Relaxed crystal structures

ScAuGe (P63mc), relaxed in r2SCAN+rVV10:
{"group": "P6_3mc", "cell": {"a": 4.311, "c": 6.868}, "sites": [["Sc", "2a", 0, 0, 0], ["Au", "2b", "1/3", "2/3", 0.3041], ["Ge", "2b", "1/3", "2/3", 0.7027]]}

AuScGeTe3 (R3m), relaxed in r2SCAN+rVV10:
{"group": "R3m", "cell": {"a": 4.208, "c": 32.485}, "sites": [["Te", "3a", 0, 0, 0], ["Sc", "3a", 0, 0, 0.381], ["Te", "3a", 0, 0, 0.7682], ["Ge", "3a", 0, 0, 0.1605], ["Te", "3a", 0, 0, 0.5419], ["Au", "3a", 0, 0, 0.919]]}

AuScGeTe3 (Cm), no spin, relaxed in r2SCAN+rVV10:
{"group": "Cm", "cell": {"a": 7.617, "b": 4.105, "c": 11.046, "beta": 102.6}, "sites": [["Te", "2a", 0, 0, 0], ["Sc", "2a", 0.3691, 0, 0.1434], ["Te", "2a", 0.7484, 0, 0.2998], ["Ge", "2a", 0.0644, 0, 0.4884], ["Te", "2a", 0.4681, 0, 0.6305], ["Au", "2a", 0.7815, 0, 0.7824]]}

AuGeAs2Te5 (P2/m), relaxed in r2SCAN+rVV10:
{"group": "P2/m", "cell": {"a": 7.057, "b": 4.089, "c": 18.281, "beta": 98.33}, "sites": [["Au", "1a", 0, 0, 0], ["Au", "1e", 0.5, 0.5, 0], ["Ge", "1f", 0, 0.5, 0.5], ["Ge", "1g", 0.5, 0, 0.5], ["Te", "2n", 0.2037, 0.5, 0.0672], ["Te", "2n", 0.8868, 0.5, 0.2131], ["Te", "2m", 0.4042, 0, 0.2155], ["As", "2n", 0.5982, 0.5, 0.3016], ["As", "2m", 0.0919, 0, 0.2989], ["Te", "2n", 0.2964, 0.5, 0.403], ["Te", "2m", 0.8002, 0, 0.4039]]}

Bi2AuGeTe5 (P2/m), relaxed in r2SCAN+rVV10:
{"group": "P2/m", "cell": {"a": 7.467, "b": 4.259, "c": 18.532, "beta": 97.85}, "sites": [["Au", "1a", 0, 0, 0], ["Au", "1e", 0.5, 0.5, 0], ["Ge", "1f", 0, 0.5, 0.5], ["Ge", "1g", 0.5, 0, 0.5], ["Te", "2n", 0.2016, 0.5, 0.0559], ["Te", "2n", 0.8866, 0.5, 0.1965], ["Te", "2m", 0.4021, 0, 0.1991], ["Bi", "2n", 0.5975, 0.5, 0.2963], ["Bi", "2m", 0.0932, 0, 0.2912], ["Te", "2n", 0.2997, 0.5, 0.4088], ["Te", "2m", 0.8042, 0, 0.4099]]}

AuAlGeTe3 (R3m), relaxed in r2SCAN+rVV10:
{"group": "R3m", "cell": {"a": 4.303, "c": 32.329}, "sites": [["Te", "3a", 0, 0, 0], ["Al", "3a", 0, 0, 0.7021], ["Te", "3a", 0, 0, 0.7803], ["Ge", "3a", 0, 0, 0.4949], ["Te", "3a", 0, 0, 0.2136], ["Au", "3a", 0, 0, 0.9159]]}

AuAlTe2 (I-42d), no spin, relaxed in r2SCAN+rVV10:
{"group": "I-42d", "cell": {"a": 6.232, "c": 12.181}, "sites": [["Au", "4a", 0, 0, 0], ["Al", "4b", 0, 0, 0.5], ["Te", "8d", 0.263, 0.25, 0.125]]}

AuScGe2Se4 (I4/mmm), relaxed in r2SCAN+rVV10:
{"group": "I4/mmm", "cell": {"a": 5.497, "c": 11.478}, "sites": [["Au", "2a", 0, 0, 0], ["Sc", "2b", 0, 0, 0.5], ["Ge", "4d", 0, 0.5, 0.25], ["Se", "4c", 0, 0.5, 0], ["Se", "4e", 0, 0, 0.2673]]}

Bi2AuGeSe5 (P2/m), relaxed in r2SCAN+rVV10:
{"group": "P2/m", "cell": {"a": 7.045, "b": 4, "c": 17.328, "beta": 97.74}, "sites": [["Au", "1a", 0, 0, 0], ["Au", "1e", 0.5, 0.5, 0], ["Ge", "1f", 0, 0.5, 0.5], ["Ge", "1g", 0.5, 0, 0.5], ["Se", "2n", 0.2011, 0.5, 0.0536], ["Se", "2n", 0.8894, 0.5, 0.1967], ["Se", "2m", 0.4002, 0, 0.1989], ["Bi", "2n", 0.5957, 0.5, 0.2931], ["Bi", "2m", 0.093, 0, 0.2895], ["Se", "2n", 0.3001, 0.5, 0.4079], ["Se", "2m", 0.8036, 0, 0.4087]]}

AuGeSb2Se5 (P2/m), relaxed in r2SCAN+rVV10:
{"group": "P2/m", "cell": {"a": 6.914, "b": 3.942, "c": 17.297, "beta": 97.82}, "sites": [["Au", "1a", 0, 0, 0], ["Au", "1e", 0.5, 0.5, 0], ["Ge", "1f", 0, 0.5, 0.5], ["Ge", "1g", 0.5, 0, 0.5], ["Se", "2n", 0.2017, 0.5, 0.0576], ["Se", "2n", 0.8895, 0.5, 0.202], ["Se", "2m", 0.4011, 0, 0.2039], ["Sb", "2n", 0.5955, 0.5, 0.2954], ["Sb", "2m", 0.0925, 0, 0.2927], ["Se", "2n", 0.299, 0.5, 0.4063], ["Se", "2m", 0.8023, 0, 0.407]]}

AuSc2GeTe5 (P2/m), no spin, relaxed in r2SCAN+rVV10:
{"group": "P2/m", "cell": {"a": 7.169, "b": 4.105, "c": 18.903, "beta": 97.81}, "sites": [["Au", "1a", 0, 0, 0], ["Au", "1e", 0.5, 0.5, 0], ["Ge", "1f", 0, 0.5, 0.5], ["Ge", "1g", 0.5, 0, 0.5], ["Te", "2n", 0.202, 0.5, 0.062], ["Te", "2n", 0.8969, 0.5, 0.2213], ["Te", "2m", 0.4002, 0, 0.2234], ["Sc", "2n", 0.5972, 0.5, 0.3047], ["Sc", "2m", 0.0936, 0, 0.3033], ["Te", "2n", 0.2984, 0.5, 0.4064], ["Te", "2m", 0.7995, 0, 0.4067]]}

AuSc2GeTe5 (P2/m), relaxed in r2SCAN+rVV10:
{"group": "P2/m", "cell": {"a": 7.169, "b": 4.105, "c": 18.903, "beta": 97.82}, "sites": [["Au", "1a", 0, 0, 0], ["Au", "1e", 0.5, 0.5, 0], ["Ge", "1f", 0, 0.5, 0.5], ["Ge", "1g", 0.5, 0, 0.5], ["Te", "2n", 0.202, 0.5, 0.062], ["Te", "2n", 0.8969, 0.5, 0.2213], ["Te", "2m", 0.4002, 0, 0.2234], ["Sc", "2n", 0.5972, 0.5, 0.3047], ["Sc", "2m", 0.0936, 0, 0.3033], ["Te", "2n", 0.2984, 0.5, 0.4064], ["Te", "2m", 0.7995, 0, 0.4067]]}
